Relaxed crystal structures

ZnCo2O4 (Fd-3m), relaxed in r2SCAN:
{"group": "Fd-3m", "origin": 2, "cell": {"a": 8.06}, "sites": [["Co", "16d", 0.5, 0.5, 0.5], ["Zn", "8a", 0.125, 0.125, 0.125], ["O", "32e", 0.2641, 0.2641, 0.2641]]}

Be2SiO4 (I-42d), relaxed in r2SCAN:
{"group": "I-42d", "cell": {"a": 6.141, "c": 6.018}, "sites": [["Be", "8d", 0.1237, 0.25, 0.125], ["Si", "4b", 0, 0, 0.5], ["O", "16e", 0.2822, 0.468, 0.1541]]}

BeB2O4 (I-42d), relaxed in r2SCAN:
{"group": "I-42d", "cell": {"a": 5.663, "c": 5.723}, "sites": [["B", "8d", 0.1108, 0.25, 0.125], ["Be", "4b", 0, 0, 0.5], ["O", "16e", 0.2683, 0.4588, 0.1627]]}

BeCo2O4 (Fd-3m), relaxed in HSEsol:
{"group": "Fd-3m", "origin": 2, "cell": {"a": 7.591}, "sites": [["Co", "16d", 0.5, 0.5, 0.5], ["Be", "8a", 0.125, 0.125, 0.125], ["O", "32e", 0.2534, 0.2534, 0.2534]]}

BeCo2O4 (Pnma), relaxed in r2SCAN:
{"group": "Pnma", "cell": {"a": 9.433, "b": 5.452, "c": 4.396}, "sites": [["Be", "4c", 0.0928, 0.25, 0.4341], ["Co", "4a", 0, 0, 0], ["Co", "4c", 0.2667, 0.25, 0.0009], ["O", "4c", 0.0929, 0.25, 0.7893], ["O", "4c", 0.4371, 0.25, 0.2311], ["O", "8d", 0.1636, 0.017, 0.2582]]}

BeCo2O4 (Imma), relaxed in r2SCAN:
{"group": "Imma", "cell": {"a": 5.412, "b": 11.006, "c": 7.641}, "sites": [["Co", "4a", 0, 0, 0], ["Co", "4e", 0, 0.25, 0.9748], ["Co", "8g", 0.25, 0.1216, 0.25], ["Be", "8h", 0, 0.1287, 0.6254], ["O", "4e", 0, 0.25, 0.2271], ["O", "4e", 0, 0.25, 0.7311], ["O", "8h", 0, 1.0057, 0.2455], ["O", "16j", 0.2425, 0.1237, 1.0009]]}

BeCo2O4 (P63mc), relaxed in r2SCAN:
{"group": "P6_3mc", "cell": {"a": 5.447, "c": 8.793}, "sites": [["Co", "6c", 0.1683, 0.8317, 0.25], ["Co", "2b", "1/3", "2/3", 0.518], ["Be", "2b", "1/3", "2/3", 0.939], ["Be", "2a", 0, 0, 0.5362], ["O", "2a", 0, 0, 0.3605], ["O", "2b", "1/3", "2/3", 0.131], ["O", "6c", 0.494, 0.506, 0.3801], ["O", "6c", 0.1543, 0.8457, 0.6235]]}
